Relaxed structures: Fm-3m NaF(100) on P4/mmm K2PtCl4(111)

12 cells of NaF(100) on 2 of K2PtCl4(111), with [011] along [1-10]; the film is strained by +2.3% and −0.8% in the plane and +0.0% along its normal. The learned potential PET-MAD placed the film on the substrate, for up to three pairs of terminations. DFT then relaxed up to 6 Å on each side of the interface, with the rest of the substrate held and the rest of the film rigid, and the same atoms of each slab alone.

The interface (48 Cl, 96 F, 24 K, 96 Na and 12 Pt atoms), relaxed in r2SCAN+rVV10:
276
Lattice="6.0299 7.8024 0 -10.096 7.8024 0 0 0 50.4" pbc="T T F"
Cl -3.406 8.858 7.026
Cl 4.657 8.858 7.026
Cl -3.362 5.896 8.435
Pt -1.961 7.745 8.443
Cl -8.588 9.564 8.428
Cl -0.525 9.564 8.428
Cl -5.395 13.698 8.435
Pt -3.994 15.547 8.443
K -0.981 3.722 8.503
K -5.882 7.808 8.502
K 2.181 7.808 8.502
K -3.014 11.525 8.503
Cl -8.532 6.593 9.803
Cl -0.469 6.593 9.803
Cl -5.442 10.434 10.171
Cl 2.621 10.434 10.171
Pt -1.975 1.526 11.614
Cl -0.552 3.355 11.609
K -2.962 5.441 11.591
Cl -5.42 7.49 11.609
Cl 2.643 7.49 11.609
K -8.046 9.294 11.588
Pt -4.008 9.329 11.614
K 0.017 9.294 11.588
Cl -2.585 11.158 11.609
K -4.995 13.243 11.591
Cl -0.549 0.424 13.066
Cl -2.582 8.226 13.066
Cl -5.412 4.183 13.257
Cl 2.651 4.183 13.257
Pt -3.997 3.089 14.726
K 0.035 3.089 14.726
Cl -2.582 4.92 14.726
K -5.013 6.99 14.726
K 3.05 6.99 14.726
Cl -7.445 9.06 14.726
Cl 0.618 9.06 14.726
Pt -6.03 10.891 14.726
K -1.998 10.891 14.726
Cl -4.615 12.722 14.726
Cl -2.582 1.995 16.194
Cl -4.615 9.798 16.194
Cl -7.445 5.754 16.386
Cl 0.618 5.754 16.386
Cl 0.618 2.829 17.855
Pt -6.03 4.66 17.855
K -1.998 4.66 17.855
Pt 2.033 4.66 17.855
Cl -4.615 6.491 17.855
Cl 3.448 6.491 17.855
K -7.046 8.561 17.855
K 1.016 8.561 17.855
Cl -1.415 10.631 17.855
K -4.031 12.463 17.855
Cl -4.615 3.566 19.323
Cl -6.648 11.369 19.323
Cl -9.478 7.325 19.515
Cl -1.415 7.325 19.515
K 1.027 2.344 20.956
Cl -1.38 4.413 20.995
K -4.041 6.217 20.956
Pt 0.024 6.244 20.97
K 4.033 6.292 20.97
Cl -6.651 8.025 20.994
Cl 1.414 8.1 20.969
K -1.074 10.114 20.971
Cl -3.485 12.194 20.968
Pt -2.039 14.007 20.969
Cl 1.478 5.148 22.393
Cl -0.611 12.875 22.392
Cl -1.483 1.294 22.693
Cl -3.659 8.912 22.695
Pt -0.014 0.018 23.956
Cl -3.36 5.895 23.992
Pt -2.054 7.811 23.957
K 2.029 8.072 24.025
Cl -8.585 9.568 23.992
K -3.303 11.607 24.024
Cl 4.468 6.104 24.126
Cl -0.784 9.742 24.13
K -0.84 3.879 24.264
K -6.001 7.634 24.257
Cl -0.377 6.706 25.036
Cl -2.589 14.278 25.036
F -0.743 3.651 27.113
F -5.761 7.591 27.118
F 3.239 8.861 27.191
F -3.769 10.226 27.194
Na -0.447 1.346 27.3
Na -3.457 7.885 27.302
Na -3.024 3.344 27.383
Na 1.568 3.989 27.372
Na -5.506 5.269 27.371
Na 3.576 6.569 27.354
Na 0.951 8.51 27.421
Na -6.04 9.875 27.384
Na -1.466 10.477 27.355
F 0.789 10.804 27.387
F -6.267 12.107 27.386
Na -4.007 12.528 27.422
F -3.257 5.602 27.453
Na -1.009 5.97 27.48
F 1.331 6.244 27.46
Na -8.071 7.264 27.481
F -8.284 9.532 27.454
F -1.719 12.732 27.459
F -1.274 8.255 27.552
F -4.321 14.745 27.551
F -0.487 1.416 29.64
F -2.977 3.329 29.645
Na -0.723 3.659 29.644
Na -5.764 7.57 29.642
F -3.533 7.906 29.64
Na 3.292 8.854 29.617
F -6.013 9.834 29.645
Na -3.749 10.177 29.616
F 1.526 3.988 29.665
F -5.515 5.31 29.664
Na -3.256 5.624 29.687
F -0.981 5.918 29.709
Na 1.295 6.267 29.696
F 3.547 6.598 29.684
F -8.016 7.25 29.71
Na -1.251 8.225 29.732
F 1.036 8.546 29.689
Na -8.304 9.526 29.688
F -1.501 10.499 29.684
Na 0.764 10.822 29.662
Na -6.291 12.127 29.662
F -4.02 12.438 29.689
Na -1.749 12.762 29.696
Na -4.285 14.731 29.732
Na -0.474 1.398 31.95
Na -2.99 3.338 31.945
F -5.769 7.572 31.95
Na -3.513 7.899 31.95
F 3.298 8.87 31.944
Na -6.024 9.845 31.945
F -3.762 10.167 31.944
F -0.726 3.664 31.95
Na 1.538 3.994 31.956
Na -5.517 5.297 31.956
F -3.251 5.619 31.958
Na -0.982 5.936 31.971
F 1.284 6.268 31.97
Na 3.549 6.596 31.96
Na -8.032 7.246 31.972
F -1.242 8.216 31.976
Na 1.034 8.548 31.96
F -8.298 9.522 31.959
Na -1.499 10.498 31.96
F 0.773 10.825 31.953
F -6.292 12.118 31.953
Na -4.022 12.439 31.96
F -1.752 12.772 31.97
F -4.275 14.726 31.976
F -0.468 1.393 34.242
F -2.992 3.343 34.242
Na -0.725 3.668 34.242
F 1.542 3.993 34.242
F -5.516 5.294 34.242
Na -3.249 5.619 34.242
F -0.982 5.944 34.242
Na 1.285 6.269 34.242
F 3.552 6.594 34.242
F -8.04 7.245 34.242
Na -5.773 7.57 34.242
F -3.506 7.895 34.242
Na -1.239 8.22 34.242
F 1.028 8.545 34.242
Na 3.295 8.87 34.242
Na -8.297 9.52 34.242
F -6.03 9.845 34.242
Na -3.763 10.17 34.242
F -1.496 10.495 34.242
Na 0.771 10.821 34.242
Na -6.287 12.121 34.242
F -4.02 12.446 34.242
Na -1.753 12.771 34.242
Na -4.277 14.722 34.242
Na -0.468 1.393 36.515
Na -2.992 3.343 36.515
F -0.725 3.668 36.515
Na 1.542 3.993 36.515
Na -5.516 5.294 36.515
F -3.249 5.619 36.515
Na -0.982 5.944 36.515
F 1.285 6.269 36.515
Na 3.552 6.594 36.515
Na -8.04 7.245 36.515
F -5.773 7.57 36.515
Na -3.506 7.895 36.515
F -1.239 8.22 36.515
Na 1.028 8.545 36.515
F 3.295 8.87 36.515
F -8.297 9.52 36.515
Na -6.03 9.845 36.515
F -3.763 10.17 36.515
Na -1.496 10.495 36.515
F 0.771 10.821 36.515
F -6.287 12.121 36.515
Na -4.02 12.446 36.515
F -1.753 12.771 36.515
F -4.277 14.722 36.515
F -0.468 1.393 38.787
F -2.992 3.343 38.787
Na -0.725 3.668 38.787
F 1.542 3.993 38.787
F -5.516 5.294 38.787
Na -3.249 5.619 38.787
F -0.982 5.944 38.787
Na 1.285 6.269 38.787
F 3.552 6.594 38.787
F -8.04 7.245 38.787
Na -5.773 7.57 38.787
F -3.506 7.895 38.787
Na -1.239 8.22 38.787
F 1.028 8.545 38.787
Na 3.295 8.87 38.787
Na -8.297 9.52 38.787
F -6.03 9.845 38.787
Na -3.763 10.17 38.787
F -1.496 10.495 38.787
Na 0.771 10.821 38.787
Na -6.287 12.121 38.787
F -4.02 12.446 38.787
Na -1.753 12.771 38.787
Na -4.277 14.722 38.787
Na -0.462 1.396 41.075
Na -2.986 3.347 41.075
F -0.719 3.672 41.07
Na 1.548 3.997 41.075
Na -5.51 5.298 41.075
F -3.243 5.623 41.07
Na -0.977 5.948 41.075
F 1.291 6.273 41.07
Na 3.557 6.598 41.075
Na -8.034 7.248 41.075
F -5.767 7.573 41.07
Na -3.501 7.898 41.075
F -1.233 8.224 41.07
Na 1.034 8.549 41.075
F 3.301 8.874 41.07
F -8.291 9.524 41.07
Na -6.024 9.849 41.075
F -3.757 10.174 41.07
Na -1.49 10.499 41.075
F 0.777 10.824 41.07
F -6.281 12.125 41.07
Na -4.014 12.45 41.075
F -1.747 12.775 41.07
F -4.271 14.726 41.07
Na -0.726 3.668 43.345
Na -3.25 5.618 43.345
Na 1.284 6.268 43.345
Na -5.774 7.569 43.345
Na -1.24 8.219 43.345
Na 3.294 8.869 43.345
Na -8.298 9.519 43.345
Na -3.764 10.17 43.345
Na 0.77 10.82 43.345
Na -6.288 12.12 43.345
Na -1.754 12.77 43.345
Na -4.278 14.721 43.345
F -0.468 1.393 43.378
F -2.992 3.344 43.378
F 1.542 3.994 43.378
F -5.516 5.294 43.378
F -0.982 5.944 43.378
F 3.552 6.595 43.378
F -8.04 7.245 43.378
F -3.506 7.895 43.378
F 1.028 8.545 43.378
F -6.03 9.845 43.378
F -1.496 10.496 43.378
F -4.02 12.446 43.378

The strained slab of Fm-3m NaF(100) alone (96 F and 96 Na atoms), relaxed in r2SCAN+rVV10:
192
Lattice="6.0299 7.8024 0 -10.096 7.8024 0 0 0 30.24" pbc="T T F"
Na -0.469 1.391 7.144
Na -2.993 3.342 7.144
F -0.725 3.667 7.128
Na 1.542 3.993 7.144
Na -5.516 5.294 7.145
F -3.249 5.619 7.128
Na -0.981 5.943 7.144
F 1.285 6.268 7.128
Na 3.553 6.593 7.145
Na -8.04 7.243 7.145
F -5.773 7.569 7.129
Na -3.506 7.894 7.145
F -1.239 8.219 7.128
Na 1.028 8.545 7.144
F 3.295 8.869 7.129
F -8.297 9.519 7.129
Na -6.03 9.844 7.145
F -3.762 10.17 7.128
Na -1.496 10.495 7.144
F 0.771 10.82 7.128
F -6.287 12.12 7.128
Na -4.019 12.445 7.144
F -1.752 12.771 7.128
F -4.277 14.721 7.128
F -0.468 1.392 9.423
F -2.993 3.343 9.423
Na -0.726 3.667 9.419
F 1.542 3.992 9.423
F -5.515 5.293 9.423
Na -3.248 5.619 9.418
F -0.982 5.943 9.423
Na 1.285 6.268 9.42
F 3.552 6.594 9.423
F -8.04 7.243 9.423
Na -5.773 7.568 9.421
F -3.506 7.894 9.423
Na -1.24 8.219 9.419
F 1.028 8.544 9.423
Na 3.294 8.869 9.42
Na -8.298 9.519 9.42
F -6.029 9.845 9.423
Na -3.763 10.17 9.419
F -1.496 10.495 9.423
Na 0.771 10.819 9.419
Na -6.287 12.121 9.42
F -4.019 12.446 9.423
Na -1.753 12.771 9.42
Na -4.277 14.721 9.419
Na -0.467 1.391 11.708
Na -2.993 3.345 11.708
F -0.724 3.668 11.707
Na 1.542 3.992 11.707
Na -5.513 5.291 11.707
F -3.248 5.619 11.707
Na -0.98 5.943 11.708
F 1.286 6.269 11.707
Na 3.554 6.594 11.707
Na -8.039 7.243 11.708
F -5.771 7.568 11.707
Na -3.506 7.893 11.708
F -1.238 8.219 11.707
Na 1.029 8.544 11.707
F 3.296 8.87 11.707
F -8.296 9.519 11.707
Na -6.03 9.845 11.707
F -3.762 10.17 11.707
Na -1.495 10.495 11.708
F 0.772 10.82 11.707
F -6.285 12.121 11.707
Na -4.019 12.445 11.708
F -1.751 12.77 11.707
F -4.275 14.721 11.707
F -0.466 1.392 13.991
F -2.99 3.343 13.991
Na -0.723 3.668 13.991
F 1.544 3.993 13.991
F -5.514 5.293 13.991
Na -3.247 5.619 13.991
F -0.98 5.944 13.991
Na 1.287 6.269 13.991
F 3.554 6.594 13.991
F -8.038 7.244 13.991
Na -5.771 7.569 13.991
F -3.504 7.894 13.991
Na -1.237 8.219 13.991
F 1.03 8.544 13.991
Na 3.297 8.87 13.991
Na -8.295 9.52 13.991
F -6.028 9.845 13.991
Na -3.761 10.17 13.991
F -1.494 10.495 13.991
Na 0.773 10.82 13.991
Na -6.285 12.12 13.991
F -4.018 12.446 13.991
Na -1.751 12.771 13.991
Na -4.275 14.721 13.991
Na -0.466 1.392 16.264
Na -2.99 3.343 16.264
F -0.723 3.668 16.264
Na 1.544 3.993 16.264
Na -5.514 5.293 16.264
F -3.247 5.619 16.264
Na -0.98 5.944 16.264
F 1.287 6.269 16.264
Na 3.554 6.594 16.264
Na -8.038 7.244 16.264
F -5.771 7.569 16.264
Na -3.504 7.894 16.264
F -1.237 8.219 16.264
Na 1.03 8.544 16.264
F 3.297 8.87 16.264
F -8.295 9.52 16.264
Na -6.028 9.845 16.264
F -3.761 10.17 16.264
Na -1.494 10.495 16.264
F 0.773 10.82 16.264
F -6.285 12.12 16.264
Na -4.018 12.446 16.264
F -1.751 12.771 16.264
F -4.275 14.721 16.264
F -0.466 1.392 18.536
F -2.99 3.343 18.536
Na -0.723 3.668 18.536
F 1.544 3.993 18.536
F -5.514 5.293 18.536
Na -3.247 5.619 18.536
F -0.98 5.944 18.536
Na 1.287 6.269 18.536
F 3.554 6.594 18.536
F -8.038 7.244 18.536
Na -5.771 7.569 18.536
F -3.504 7.894 18.536
Na -1.237 8.219 18.536
F 1.03 8.544 18.536
Na 3.297 8.87 18.536
Na -8.295 9.52 18.536
F -6.028 9.845 18.536
Na -3.761 10.17 18.536
F -1.494 10.495 18.536
Na 0.773 10.82 18.536
Na -6.285 12.12 18.536
F -4.018 12.446 18.536
Na -1.751 12.771 18.536
Na -4.275 14.721 18.536
Na -0.46 1.396 20.825
Na -2.984 3.346 20.825
F -0.717 3.672 20.819
Na 1.55 3.997 20.825
Na -5.508 5.297 20.825
F -3.241 5.622 20.819
Na -0.974 5.947 20.825
F 1.293 6.272 20.819
Na 3.56 6.597 20.825
Na -8.032 7.248 20.825
F -5.765 7.573 20.819
Na -3.498 7.898 20.825
F -1.231 8.223 20.819
Na 1.036 8.548 20.825
F 3.303 8.873 20.819
F -8.289 9.523 20.819
Na -6.022 9.848 20.825
F -3.755 10.174 20.819
Na -1.488 10.499 20.825
F 0.779 10.824 20.819
F -6.279 12.124 20.819
Na -4.012 12.449 20.825
F -1.745 12.774 20.819
F -4.269 14.725 20.819
F -0.466 1.392 23.128
F -2.99 3.343 23.128
Na -0.724 3.667 23.095
F 1.544 3.993 23.128
F -5.514 5.294 23.128
Na -3.248 5.618 23.095
F -0.98 5.944 23.128
Na 1.286 6.268 23.095
F 3.554 6.594 23.128
F -8.038 7.244 23.128
Na -5.772 7.568 23.095
F -3.504 7.894 23.128
Na -1.238 8.219 23.095
F 1.03 8.545 23.128
Na 3.296 8.869 23.095
Na -8.296 9.519 23.095
F -6.028 9.845 23.128
Na -3.762 10.169 23.095
F -1.494 10.495 23.128
Na 0.772 10.819 23.095
Na -6.286 12.12 23.095
F -4.018 12.446 23.128
Na -1.752 12.77 23.095
Na -4.276 14.72 23.095
